Relaxed structures from a DFT study of interstitial N at the coincidence interface of RhAl(110) with O-terminated α-quartz SiO2(0001)

They can include metastable forms and reference structures, such as a clean host or a free molecule. Learned potentials proposed many of the starting structures, and made any amorphous part.

A periodic cell (Al61NO72Rh61Si30), relaxed in r2SCAN with the first 38 atoms held:
225
Lattice="0 8.4245 0 -14.8926 0 0 0.5693 0.2004 23.4122" pbc="T T T"
Al -10.177 3.389 0.026
Al -4.3 7.672 0.021
Rh -2.67 1.131 0.125
Al -13.15 7.569 0.123
Rh -14.691 1.071 0.217
Rh -8.863 1.084 0.192
Rh -11.723 1.167 0.22
Rh -5.828 1.233 0.186
Rh -11.788 5.259 0.218
Rh -14.634 5.407 0.199
Rh -8.808 5.444 0.193
Rh -5.75 5.397 0.224
Rh -2.781 5.425 0.198
Si -7.641 7.001 20.704
Si -2.621 7.114 20.727
Si -10.2 2.523 20.787
Si -0.187 2.791 20.788
Si -5.125 2.963 20.756
Si -12.622 6.789 20.821
O -1.437 8.027 21.31
O -3.936 3.695 21.536
O -11.61 2.44 21.59
O -14.025 6.661 21.62
O -8.972 6.839 21.62
O -6.437 7.47 21.654
O -1.427 2.673 21.831
O -6.325 2.757 21.832
O -9.073 2.814 21.922
O -14.063 3.468 21.922
O -3.625 6.866 21.979
O -11.574 7.216 22.04
Al -0.347 7.653 22.608
Al -12.498 3.417 22.828
Al -9.851 7.687 22.899
Al -3.614 3.521 23.243
Al -6.742 3.625 23.315
Al -0.682 3.595 23.274
Al -6.664 7.776 23.361
Al -1.281 1.235 2.141
Al -7.27 1.257 2.137
Al -4.251 1.264 2.081
Rh -2.763 3.333 2.106
Rh -14.682 3.362 2.121
Al -7.247 5.48 2.129
Al -1.291 5.465 2.113
Al -10.216 1.247 2.172
Al -13.196 1.258 2.165
Rh -11.697 3.344 2.182
Rh -8.709 3.372 2.157
Rh -5.75 3.367 2.155
Al -13.192 5.447 2.191
Al -10.223 5.475 2.166
Al -4.258 5.463 2.151
Rh -14.695 7.536 2.185
Rh -11.671 7.564 2.178
Rh -8.721 7.579 2.184
Rh -5.75 7.593 2.159
Rh -2.782 7.59 2.157
Rh -14.675 1.25 4.24
Rh -2.772 1.263 4.239
Al -13.188 3.357 4.209
Al -10.209 3.368 4.219
Al -7.219 3.37 4.227
Al -4.257 3.355 4.192
Al -1.27 3.354 4.173
Rh -2.767 5.453 4.234
Al -13.183 7.569 4.201
Al -10.187 7.577 4.247
Al -7.241 7.583 4.219
Al -4.248 7.579 4.203
Al -1.287 7.564 4.213
Rh -11.687 1.259 4.274
Rh -8.715 1.281 4.279
Rh -5.743 1.262 4.255
Rh -14.683 5.463 4.262
Rh -11.691 5.476 4.276
Rh -8.712 5.474 4.274
Rh -5.747 5.483 4.262
Al -1.273 1.245 6.326
Al -13.159 1.258 6.342
Rh -2.767 3.347 6.284
Rh -14.669 3.36 6.293
Rh -11.683 3.379 6.326
Rh -8.715 3.382 6.341
Rh -5.739 3.373 6.339
Al -1.276 5.461 6.349
Rh -14.662 7.578 6.3
Rh -11.689 7.583 6.329
Rh -8.703 7.593 6.348
Rh -5.748 7.58 6.33
Rh -2.768 7.564 6.294
Al -10.192 1.269 6.393
Al -7.215 1.264 6.394
Al -4.26 1.252 6.367
Al -13.179 5.474 6.368
Al -10.195 5.479 6.385
Al -7.227 5.481 6.391
Al -4.253 5.463 6.357
Rh -14.631 1.25 8.359
Rh -2.735 1.236 8.372
Rh -11.683 1.281 8.422
Al -1.276 3.342 8.37
Al -13.181 3.376 8.402
Al -7.243 3.372 8.431
Al -4.239 3.352 8.431
Rh -2.767 5.444 8.352
Rh -14.659 5.479 8.386
Rh -11.685 5.469 8.444
Rh -8.708 5.505 8.445
Al -13.183 7.573 8.444
Al -10.217 7.591 8.434
Al -4.297 7.571 8.425
Al -1.225 7.564 8.396
Rh -5.724 1.248 8.462
Rh -8.704 1.265 8.454
Al -10.199 3.378 8.474
Rh -5.743 5.487 8.467
Al -7.201 7.6 8.519
Rh 0.143 3.445 10.312
Rh -2.746 7.379 10.293
Rh -11.759 3.284 10.39
Rh -8.701 3.348 10.393
Rh -5.728 3.302 10.384
Rh -2.78 3.436 10.392
Rh 0.221 7.421 10.45
Rh -8.769 7.545 10.401
Rh -11.726 7.563 10.375
Rh -5.69 7.598 10.547
Rh -1.2 1.267 10.591
Al -13.308 1.252 10.706
Al -10.249 1.319 10.682
Al -13.175 5.452 10.739
Al -7.257 5.555 10.675
Al -4.072 1.227 10.825
Al -10.176 5.468 10.754
Al -4.294 5.464 10.828
Al -7.186 1.257 10.896
Al -1.316 5.417 10.854
N -2.498 0.4 11.644
O -9.845 0.338 12.125
O -12.639 4.496 12.17
O -7.172 4.732 12.257
O -13.338 1.461 12.437
O -10.399 5.721 12.484
O -7.584 1.484 12.614
O -4.427 1.553 12.631
Al -4.096 3.314 12.706
O -4.65 5.106 12.663
O -1.533 5.734 12.722
O -5.459 7.598 12.841
Al -1.755 7.569 12.771
O -0.103 7.925 13.064
Si -8.771 0.646 13.321
Si -11.501 4.874 13.291
Si -6.116 4.896 13.446
O -2.595 3.407 13.526
Si -4.595 0.24 13.596
Si -13.928 0.581 13.627
O -10.759 3.588 13.939
Si -1.707 4.651 13.953
O -8.167 7.715 13.964
O -5.499 3.437 14.076
O -3.057 7.886 14.1
O -12.714 8.213 14.355
O -9.549 1.374 14.542
O -0.302 4.083 14.503
O -12.262 5.621 14.506
O 0.184 1.465 14.738
O -6.799 5.601 14.717
O -5.015 0.972 14.986
O -2.422 5.528 15.118
Si -10.322 2.64 15.159
Si -7.762 6.826 15.228
Si -12.681 6.932 15.328
Si -5.415 2.474 15.438
Si -0.228 2.803 15.508
Si -2.87 7.005 15.543
O -11.653 2.241 15.988
O -9.127 6.365 15.975
O -14.151 6.756 15.993
O -6.868 2.453 16.067
O -1.68 2.585 16.183
O -9.322 3.334 16.24
O -4.305 6.967 16.202
O -6.87 7.589 16.345
O -4.279 3.099 16.392
O -1.706 7.664 16.431
O -11.617 7.163 16.512
O -14.052 3.142 16.658
Si -7.977 3.042 17.078
Si -10.135 6.967 17.096
Si -0.296 7.218 17.131
Si -12.568 2.822 17.181
Si -2.875 2.937 17.2
Si -5.521 7.371 17.196
O -9.65 8.416 17.609
O -7.451 4.43 17.691
O -11.981 4.195 17.787
O -5.185 0.342 17.925
O -2.55 4.31 17.987
O 0.249 8.49 17.961
O -0.523 5.976 18.128
O -2.99 1.736 18.265
O -8.149 1.987 18.282
O -5.611 6.165 18.253
O -12.626 1.723 18.361
O -10.193 5.992 18.39
Si -8.881 0.673 18.849
Si -6.489 4.964 18.871
Si -4.045 0.758 18.998
Si -11.128 4.832 18.996
Si -1.425 4.935 18.966
Si -13.627 0.678 19.058
O -5.554 3.774 19.415
O -0.461 3.764 19.54
O -3.297 7.835 19.452
O -7.836 8.051 19.481
O -10.211 3.717 19.697
O -12.718 7.941 19.708
O -9.907 1.127 20.022
O -12.143 5.424 20.123
O -7.367 5.532 20.087
O 0.434 1.422 20.227
O -2.102 5.674 20.213
O -4.694 1.478 20.268

A slab (Al61NO72Rh61Si30, net moment 1.9 μB), relaxed in r2SCAN with the first 38 atoms held:
225
Lattice="0 8.4245 0 -14.8926 0 0 0 0 36.87" pbc="T T F"
Si -5.125 2.963 15.341
Si -7.641 7.001 15.289
Si -2.621 7.114 15.312
Si -10.2 2.523 15.372
Si -0.187 2.791 15.373
Si -12.622 6.789 15.406
O -1.437 8.027 15.895
O -3.936 3.695 16.121
O -11.61 2.44 16.175
O -14.025 6.661 16.205
O -8.972 6.839 16.205
O -6.437 7.47 16.239
O -1.427 2.673 16.416
O -6.325 2.757 16.416
O -9.073 2.814 16.507
O -14.063 3.468 16.507
O -3.625 6.866 16.564
O -11.574 7.216 16.624
Al -0.347 7.653 17.193
Al -12.498 3.417 17.413
Al -9.851 7.687 17.483
Al -3.614 3.521 17.828
Al -6.742 3.625 17.899
Al -0.682 3.595 17.859
Al -6.664 7.776 17.946
Al -9.608 3.59 18.023
Al -3.731 7.873 18.018
Rh -2.101 1.332 18.122
Al -12.581 7.77 18.12
Rh -14.122 1.272 18.214
Rh -8.294 1.284 18.189
Rh -11.154 1.368 18.217
Rh -5.258 1.433 18.183
Rh -11.219 5.459 18.215
Rh -14.065 5.607 18.196
Rh -8.239 5.644 18.19
Rh -5.18 5.597 18.221
Rh -2.212 5.625 18.195
O -2.749 1.038 6.499
O -8.442 1.498 6.644
O -6.137 5.409 6.628
O -11.154 5.582 6.607
O -4.102 1.055 6.682
O -13.624 1.512 6.816
O -1.946 4.701 6.779
O -10.154 6.41 7.567
O -5.233 6.353 7.575
O -12.614 2.352 7.749
O -7.539 2.223 7.768
Si -8.528 0.996 8.18
Si -3.429 1.278 8.244
Si -6.11 5.149 8.223
Si -11.075 5.219 8.18
Si -2.045 4.263 8.332
Si -13.467 1.123 8.383
O -2.78 2.786 8.407
O -10.401 3.881 8.716
O -7.963 8.016 8.658
O -12.765 8.184 8.821
O -2.748 8.32 8.807
O -5.372 3.908 8.882
O -9.789 1.351 9.119
O -0.624 3.973 9.095
O -2.642 5.585 9.111
O -4.756 1.387 9.22
O -7.346 5.526 9.182
O -12.264 5.623 9.19
O -14.658 1.446 9.416
Si -10.3 2.714 9.815
Si -7.878 6.906 9.822
Si -2.874 7.041 9.807
Si -12.75 6.986 9.907
Si -5.294 2.706 9.957
Si -0.333 2.789 10.14
O -11.738 2.402 10.496
O -9.327 6.581 10.476
O -14.213 6.782 10.521
O -4.344 6.965 10.496
O -6.757 2.419 10.594
O -1.681 2.394 10.93
O -9.271 3.175 10.969
O -1.808 7.322 11.014
O -6.887 7.451 10.974
O -4.26 3.161 11.121
O -11.749 7.338 11.13
O -14.117 3.274 11.21
Si -5.421 7.315 11.645
Si -12.656 2.884 11.743
Si -7.829 2.985 11.664
Si -10.259 7.104 11.69
Si -0.36 7.159 11.691
Si -2.863 2.932 11.886
O -9.689 0.086 12.223
O -7.355 4.411 12.237
O -5.077 0.289 12.392
O -12.022 4.199 12.415
O -14.748 0.049 12.515
O -2.446 4.348 12.542
O -12.724 1.698 12.84
O -0.383 5.97 12.783
O -5.463 6.132 12.752
O -7.978 1.952 12.901
O -10.267 6.045 12.927
O -3.006 1.811 13.03
Si -8.834 0.705 13.44
Si -6.4 4.995 13.406
Si -13.698 0.651 13.589
Si -4.081 0.746 13.585
Si -11.129 4.848 13.581
Si -1.36 4.96 13.559
O -5.506 3.806 14.016
O -0.426 3.775 14.144
O -3.324 7.839 14.069
O -7.843 8.046 14.074
O -10.203 3.737 14.289
O -12.767 7.931 14.273
O -9.878 1.15 14.602
O -7.311 5.573 14.606
O -12.121 5.423 14.739
O -14.468 1.421 14.797
O -4.811 1.446 14.836
O -2.077 5.683 14.8
Al -0.716 1.442 20.143
Al -6.706 1.46 20.134
Al -3.685 1.469 20.081
Rh -2.198 3.54 20.116
Rh -14.124 3.567 20.133
Al -6.684 5.681 20.122
Al -3.69 5.667 20.147
Al -0.726 5.672 20.113
Al -9.66 1.45 20.172
Al -12.637 1.462 20.169
Rh -11.141 3.545 20.187
Rh -8.15 3.574 20.157
Rh -5.185 3.567 20.154
Al -12.632 5.65 20.19
Al -9.666 5.677 20.16
Rh -14.134 7.744 20.191
Rh -11.118 7.768 20.185
Rh -8.163 7.78 20.183
Rh -5.186 7.797 20.159
Rh -2.218 7.8 20.168
Al -12.638 3.561 22.229
Al -9.663 3.568 22.227
Al -6.661 3.572 22.223
Al -3.694 3.565 22.204
Al -0.708 3.564 22.194
Rh -5.186 5.687 22.248
Rh -2.204 5.666 22.244
Al -12.632 7.777 22.221
Al -9.638 7.783 22.248
Al -6.685 7.788 22.218
Al -3.687 7.791 22.209
Al -0.726 7.777 22.229
Rh -14.121 1.457 22.26
Rh -11.143 1.461 22.292
Rh -8.166 1.483 22.275
Rh -5.181 1.467 22.254
Rh -2.208 1.479 22.261
Rh -14.128 5.671 22.272
Rh -11.14 5.677 22.279
Rh -8.16 5.674 22.27
Rh -14.123 3.572 24.338
Rh -8.169 3.582 24.346
Rh -5.185 3.581 24.329
Rh -2.203 3.577 24.329
Al -6.677 5.688 24.35
Al -3.694 5.68 24.339
Rh -14.117 7.786 24.334
Rh -5.189 7.787 24.327
Rh -2.21 7.786 24.332
Al -12.641 1.469 24.38
Al -9.65 1.473 24.39
Al -6.666 1.473 24.358
Al -3.693 1.473 24.37
Al -0.722 1.467 24.357
Rh -11.143 3.578 24.356
Al -12.633 5.678 24.358
Al -9.651 5.683 24.364
Al -0.718 5.677 24.357
Rh -11.137 7.787 24.354
Rh -8.161 7.797 24.354
Rh -14.137 1.457 26.432
Rh -11.146 1.473 26.443
Rh -8.152 1.476 26.438
Rh -5.193 1.496 26.434
Rh -2.197 1.469 26.439
Al -6.707 3.583 26.438
Rh -14.104 5.69 26.402
Rh -11.137 5.681 26.427
Rh -8.173 5.697 26.423
Rh -5.197 5.679 26.388
Rh -2.208 5.675 26.4
Al -3.719 7.796 26.439
Al -12.64 3.573 26.482
Al -9.659 3.575 26.491
Al -3.674 3.577 26.456
Al -0.712 3.56 26.48
Al -12.613 7.793 26.462
Al -9.651 7.798 26.496
Al -6.669 7.807 26.474
Al -0.706 7.8 26.461
Rh -5.213 3.695 28.416
Rh -5.191 7.693 28.45
Rh -2.194 7.677 28.446
Rh -11.156 3.558 28.486
Rh -8.157 3.562 28.468
Rh -14.119 3.66 28.462
Rh -2.243 3.668 28.524
Rh -14.103 7.685 28.474
Rh -11.144 7.799 28.484
Rh -8.134 7.829 28.486
Al -3.592 1.337 28.591
Al -12.779 1.466 28.648
Al -9.653 1.473 28.625
Al -12.598 5.669 28.642
Al -9.655 5.687 28.622
Al -6.706 5.692 28.602
Al -3.701 5.697 28.62
Al -0.705 5.65 28.604
Al -6.529 1.482 28.832
Rh -0.689 1.499 28.858
N -4.957 1.966 29.831
Al -0.728 8.121 30.337
Al -3.725 3.22 30.403

A slab (Al61NO72Rh61Si30, net moment 1.9 μB), relaxed in r2SCAN with the first 38 atoms held:
225
Lattice="0 8.4245 0 -14.8926 0 0 0 0 36.87" pbc="T T F"
Si -5.125 2.963 15.341
Si -7.641 7.001 15.289
Si -2.621 7.114 15.312
Si -10.2 2.523 15.372
Si -0.187 2.791 15.373
Si -12.622 6.789 15.406
O -1.437 8.027 15.895
O -3.936 3.695 16.121
O -11.61 2.44 16.175
O -14.025 6.661 16.205
O -8.972 6.839 16.205
O -6.437 7.47 16.239
O -1.427 2.673 16.416
O -6.325 2.757 16.416
O -9.073 2.814 16.507
O -14.063 3.468 16.507
O -3.625 6.866 16.564
O -11.574 7.216 16.624
Al -0.347 7.653 17.193
Al -12.498 3.417 17.413
Al -9.851 7.687 17.483
Al -3.614 3.521 17.828
Al -6.742 3.625 17.899
Al -0.682 3.595 17.859
Al -6.664 7.776 17.946
Al -9.608 3.59 18.023
Al -3.731 7.873 18.018
Rh -2.101 1.332 18.122
Al -12.581 7.77 18.12
Rh -14.122 1.272 18.214
Rh -8.294 1.284 18.189
Rh -11.154 1.368 18.217
Rh -5.258 1.433 18.183
Rh -11.219 5.459 18.215
Rh -14.065 5.607 18.196
Rh -8.239 5.644 18.19
Rh -5.18 5.597 18.221
Rh -2.212 5.625 18.195
O -2.749 1.037 6.5
O -8.44 1.499 6.645
O -6.138 5.407 6.627
O -11.154 5.582 6.607
O -4.102 1.056 6.682
O -13.623 1.513 6.816
O -1.944 4.701 6.778
O -10.154 6.41 7.567
O -5.235 6.353 7.573
O -12.614 2.353 7.75
O -7.538 2.224 7.769
Si -8.527 0.997 8.18
Si -3.429 1.279 8.244
Si -6.11 5.149 8.223
Si -11.075 5.219 8.18
Si -2.045 4.264 8.332
Si -13.467 1.124 8.382
O -2.78 2.787 8.406
O -10.401 3.881 8.716
O -7.963 8.016 8.658
O -12.765 8.184 8.82
O -2.747 8.321 8.808
O -5.372 3.909 8.883
O -9.788 1.351 9.119
O -0.624 3.973 9.096
O -2.641 5.585 9.11
O -4.755 1.387 9.22
O -7.346 5.526 9.182
O -12.265 5.624 9.19
O -14.658 1.446 9.415
Si -10.3 2.715 9.815
Si -7.878 6.906 9.822
Si -2.874 7.041 9.807
Si -12.751 6.986 9.907
Si -5.294 2.707 9.957
Si -0.334 2.789 10.14
O -11.738 2.402 10.497
O -9.327 6.581 10.476
O -14.213 6.782 10.521
O -4.344 6.965 10.496
O -6.757 2.419 10.594
O -1.681 2.393 10.93
O -9.271 3.175 10.969
O -1.808 7.322 11.014
O -6.887 7.451 10.974
O -4.26 3.162 11.121
O -11.749 7.338 11.129
O -14.118 3.273 11.211
Si -5.421 7.315 11.644
Si -12.656 2.884 11.743
Si -7.829 2.985 11.664
Si -10.259 7.104 11.69
Si -0.36 7.159 11.691
Si -2.863 2.932 11.886
O -9.689 0.086 12.223
O -7.355 4.411 12.238
O -5.077 0.289 12.391
O -12.023 4.199 12.415
O -14.748 0.049 12.514
O -2.445 4.348 12.542
O -12.723 1.698 12.84
O -0.383 5.97 12.783
O -5.463 6.132 12.752
O -7.978 1.952 12.901
O -10.267 6.045 12.926
O -3.006 1.811 13.031
Si -8.834 0.705 13.44
Si -6.4 4.995 13.406
Si -13.698 0.651 13.589
Si -4.081 0.746 13.585
Si -11.129 4.848 13.581
Si -1.36 4.96 13.559
O -5.506 3.806 14.016
O -0.426 3.776 14.144
O -3.324 7.84 14.069
O -7.843 8.046 14.074
O -10.204 3.737 14.289
O -12.767 7.931 14.273
O -9.878 1.15 14.602
O -7.311 5.573 14.606
O -12.121 5.423 14.739
O -14.468 1.421 14.796
O -4.812 1.446 14.835
O -2.077 5.683 14.8
Al -0.716 1.444 20.141
Al -6.707 1.46 20.131
Al -3.684 1.471 20.079
Rh -2.198 3.544 20.117
Rh -14.124 3.569 20.133
Al -6.684 5.682 20.124
Al -3.691 5.669 20.149
Al -0.727 5.674 20.114
Al -9.66 1.449 20.17
Al -12.638 1.463 20.167
Rh -11.141 3.546 20.187
Rh -8.15 3.574 20.157
Rh -5.186 3.571 20.155
Al -12.631 5.651 20.192
Al -9.665 5.677 20.162
Rh -14.134 7.743 20.19
Rh -11.117 7.767 20.185
Rh -8.163 7.778 20.183
Rh -5.186 7.796 20.159
Rh -2.219 7.8 20.169
Rh -5.181 1.469 22.246
Al -12.638 3.563 22.229
Al -9.663 3.569 22.227
Al -6.661 3.573 22.224
Al -3.694 3.568 22.205
Al -0.708 3.567 22.194
Rh -2.206 5.669 22.248
Al -12.632 7.776 22.22
Al -9.637 7.779 22.248
Al -6.686 7.787 22.218
Al -3.687 7.792 22.209
Al -0.726 7.778 22.228
Rh -14.121 1.459 22.257
Rh -11.145 1.46 22.288
Rh -8.167 1.48 22.271
Rh -2.208 1.482 22.258
Rh -14.128 5.673 22.273
Rh -11.138 5.677 22.282
Rh -8.16 5.671 22.274
Rh -5.187 5.691 22.258
Al -6.665 1.469 24.349
Rh -14.123 3.576 24.339
Rh -8.169 3.571 24.347
Rh -5.186 3.582 24.331
Rh -2.204 3.587 24.332
Rh -14.118 7.789 24.332
Rh -5.188 7.793 24.33
Rh -2.211 7.787 24.333
Al -12.641 1.47 24.376
Al -9.663 1.47 24.371
Al -3.687 1.475 24.358
Al -0.718 1.472 24.35
Rh -11.144 3.58 24.356
Al -12.634 5.679 24.36
Al -9.638 5.679 24.381
Al -6.68 5.683 24.36
Al -3.702 5.681 24.351
Al -0.721 5.681 24.361
Rh -11.137 7.784 24.352
Rh -8.16 7.793 24.355
Rh -14.131 1.461 26.427
Rh -11.145 1.471 26.438
Rh -8.173 1.459 26.42
Rh -5.189 1.483 26.396
Rh -2.181 1.483 26.425
Al -6.707 3.575 26.443
Rh -14.111 5.697 26.406
Rh -11.139 5.679 26.43
Rh -8.153 5.682 26.442
Rh -5.199 5.663 26.43
Rh -2.222 5.687 26.417
Al -3.721 7.799 26.439
Al -12.641 3.575 26.482
Al -9.661 3.576 26.489
Al -3.673 3.572 26.456
Al -0.709 3.57 26.482
Al -12.611 7.794 26.461
Al -9.652 7.781 26.494
Al -6.667 7.776 26.482
Al -0.704 7.808 26.456
Rh -5.2 3.44 28.42
Rh -2.191 7.736 28.438
Rh -11.159 3.554 28.487
Rh -8.165 3.584 28.466
Rh -14.124 3.676 28.463
Rh -2.249 3.668 28.537
Rh -14.104 7.696 28.472
Rh -11.144 7.798 28.484
Rh -8.142 7.751 28.489
Rh -5.18 7.919 28.456
Al -12.771 1.472 28.643
Al -9.65 1.461 28.622
Al -6.719 1.465 28.597
Al -3.536 1.461 28.625
Al -12.604 5.674 28.645
Al -9.668 5.673 28.629
Al -0.728 5.669 28.609
Al -3.74 5.804 28.582
Al -6.563 5.676 28.837
Rh -0.665 1.521 28.855
N -5.04 5.164 29.873
Al -0.717 8.138 30.335
Al -3.763 3.949 30.423

A slab (Al61NO72Rh61Si30, net moment 0.1 μB), relaxed in r2SCAN with the first 38 atoms held:
225
Lattice="0 8.4245 0 -14.8926 0 0 0 0 36.87" pbc="T T F"
Si -5.125 2.963 15.341
Si -7.641 7.001 15.289
Si -2.621 7.114 15.312
Si -10.2 2.523 15.372
Si -0.187 2.791 15.373
Si -12.622 6.789 15.406
O -1.437 8.027 15.895
O -3.936 3.695 16.121
O -11.61 2.44 16.175
O -14.025 6.661 16.205
O -8.972 6.839 16.205
O -6.437 7.47 16.239
O -1.427 2.673 16.416
O -6.325 2.757 16.416
O -9.073 2.814 16.507
O -14.063 3.468 16.507
O -3.625 6.866 16.564
O -11.574 7.216 16.624
Al -0.347 7.653 17.193
Al -12.498 3.417 17.413
Al -9.851 7.687 17.483
Al -3.614 3.521 17.828
Al -6.742 3.625 17.899
Al -0.682 3.595 17.859
Al -6.664 7.776 17.946
Al -9.608 3.59 18.023
Al -3.731 7.873 18.018
Rh -2.101 1.332 18.122
Al -12.581 7.77 18.12
Rh -14.122 1.272 18.214
Rh -8.294 1.284 18.189
Rh -11.154 1.368 18.217
Rh -5.258 1.433 18.183
Rh -11.219 5.459 18.215
Rh -14.065 5.607 18.196
Rh -8.239 5.644 18.19
Rh -5.18 5.597 18.221
Rh -2.212 5.625 18.195
O -2.744 1.036 6.501
O -8.44 1.5 6.645
O -6.135 5.409 6.627
O -11.153 5.581 6.606
O -4.097 1.057 6.681
O -13.623 1.513 6.816
O -1.941 4.703 6.779
O -10.154 6.41 7.567
O -5.233 6.355 7.574
O -12.614 2.353 7.749
O -7.54 2.226 7.771
Si -8.528 0.998 8.18
Si -3.428 1.28 8.245
Si -11.076 5.219 8.18
Si -6.109 5.15 8.223
Si -2.043 4.265 8.332
Si -13.466 1.124 8.383
O -2.778 2.788 8.407
O -10.401 3.881 8.716
O -7.963 8.017 8.658
O -12.764 8.185 8.821
O -2.746 8.323 8.809
O -5.371 3.911 8.884
O -9.79 1.351 9.119
O -0.623 3.974 9.097
O -2.64 5.587 9.11
O -4.755 1.389 9.218
O -7.346 5.527 9.181
O -12.265 5.624 9.189
O -14.657 1.446 9.416
Si -10.301 2.714 9.815
Si -7.878 6.906 9.821
Si -2.873 7.042 9.808
Si -12.751 6.986 9.907
Si -5.293 2.707 9.956
Si -0.333 2.789 10.141
O -11.739 2.402 10.497
O -9.326 6.581 10.476
O -14.213 6.783 10.521
O -4.343 6.966 10.496
O -6.757 2.419 10.593
O -1.681 2.393 10.93
O -9.271 3.175 10.968
O -1.808 7.322 11.015
O -6.887 7.451 10.974
O -4.26 3.161 11.121
O -11.749 7.337 11.13
O -14.118 3.273 11.212
Si -5.421 7.315 11.644
Si -12.655 2.884 11.744
Si -7.829 2.985 11.664
Si -10.258 7.104 11.69
Si -0.36 7.159 11.691
Si -2.863 2.932 11.886
O -9.689 0.086 12.223
O -7.354 4.411 12.237
O -5.077 0.289 12.392
O -12.022 4.199 12.415
O -14.747 0.05 12.515
O -2.445 4.348 12.541
O -12.722 1.698 12.841
O -0.382 5.971 12.784
O -5.463 6.131 12.751
O -7.977 1.951 12.9
O -10.266 6.045 12.927
O -3.006 1.812 13.031
Si -8.833 0.705 13.44
Si -6.4 4.995 13.405
Si -13.698 0.652 13.59
Si -4.081 0.747 13.585
Si -11.129 4.848 13.582
Si -1.36 4.96 13.558
O -5.506 3.806 14.016
O -0.426 3.776 14.144
O -3.324 7.84 14.069
O -7.842 8.046 14.074
O -10.203 3.737 14.289
O -12.767 7.931 14.273
O -9.878 1.15 14.602
O -7.311 5.573 14.606
O -12.121 5.423 14.739
O -14.468 1.421 14.797
O -4.812 1.446 14.836
O -2.077 5.683 14.799
Al -0.718 1.442 20.144
Al -6.705 1.459 20.133
Al -3.685 1.469 20.081
Rh -2.199 3.539 20.115
Rh -14.125 3.567 20.134
Al -6.684 5.681 20.123
Al -3.69 5.666 20.148
Al -0.728 5.672 20.113
Al -9.66 1.449 20.171
Al -12.638 1.462 20.168
Rh -11.142 3.545 20.186
Rh -8.149 3.573 20.156
Rh -5.185 3.568 20.158
Al -12.632 5.65 20.189
Al -9.664 5.677 20.16
Rh -14.136 7.744 20.19
Rh -11.119 7.768 20.184
Rh -8.161 7.779 20.183
Rh -5.185 7.796 20.16
Rh -2.22 7.799 20.169
Al -12.638 3.561 22.228
Al -9.658 3.568 22.226
Al -6.661 3.571 22.225
Al -3.694 3.563 22.207
Al -0.712 3.563 22.197
Rh -2.207 5.661 22.244
Al -12.634 7.777 22.219
Al -9.638 7.78 22.243
Al -6.683 7.787 22.221
Al -3.687 7.791 22.212
Al -0.729 7.778 22.229
Rh -14.123 1.458 22.26
Rh -11.145 1.461 22.288
Rh -8.163 1.48 22.273
Rh -5.18 1.464 22.255
Rh -2.209 1.48 22.262
Rh -14.13 5.672 22.27
Rh -11.139 5.676 22.276
Rh -8.158 5.672 22.271
Rh -5.186 5.689 22.257
Rh -14.123 3.575 24.338
Rh -5.185 3.575 24.333
Rh -2.206 3.575 24.338
Al -3.698 5.679 24.342
Rh -14.119 7.789 24.336
Rh -11.137 7.787 24.347
Rh -8.162 7.795 24.349
Rh -5.191 7.793 24.346
Rh -2.214 7.785 24.326
Al -12.646 1.468 24.379
Al -9.654 1.473 24.369
Al -6.663 1.474 24.36
Al -3.683 1.472 24.377
Al -0.724 1.467 24.364
Rh -11.142 3.578 24.35
Rh -8.164 3.576 24.35
Al -12.631 5.68 24.351
Al -9.648 5.679 24.362
Al -6.678 5.681 24.355
Al -0.721 5.681 24.353
Rh -14.138 1.455 26.445
Rh -11.136 1.473 26.425
Rh -8.16 1.475 26.424
Rh -5.183 1.5 26.443
Rh -14.1 5.698 26.398
Rh -11.139 5.682 26.42
Rh -8.17 5.686 26.42
Rh -5.199 5.661 26.409
Rh -2.211 5.686 26.383
Rh -2.196 1.46 26.452
Al -12.637 3.57 26.466
Al -9.654 3.578 26.486
Al -6.692 3.58 26.479
Al -3.698 3.579 26.473
Al -0.708 3.563 26.472
Al -12.609 7.797 26.457
Al -9.655 7.791 26.484
Al -6.681 7.792 26.471
Al -3.719 7.788 26.455
Al -0.713 7.805 26.463
Rh -14.102 3.626 28.448
Rh -11.155 3.565 28.472
Rh -8.171 3.579 28.485
Rh -5.191 3.61 28.548
Rh -2.25 3.75 28.47
Al -0.675 5.66 28.549
Rh -14.106 7.746 28.476
Rh -2.191 7.662 28.467
Rh -11.147 7.795 28.477
Rh -8.166 7.8 28.474
Rh -5.226 7.79 28.453
Al -3.647 1.332 28.631
Al -12.723 1.465 28.64
Al -9.658 1.469 28.625
Al -12.617 5.676 28.639
Al -9.667 5.689 28.624
Al -6.698 5.695 28.64
Al -3.761 5.744 28.618
Al -6.669 1.482 28.65
Rh -0.79 1.567 29.008
N -2.451 2.238 29.88
Al -0.693 8.006 30.335
Al -3.812 3.306 30.508
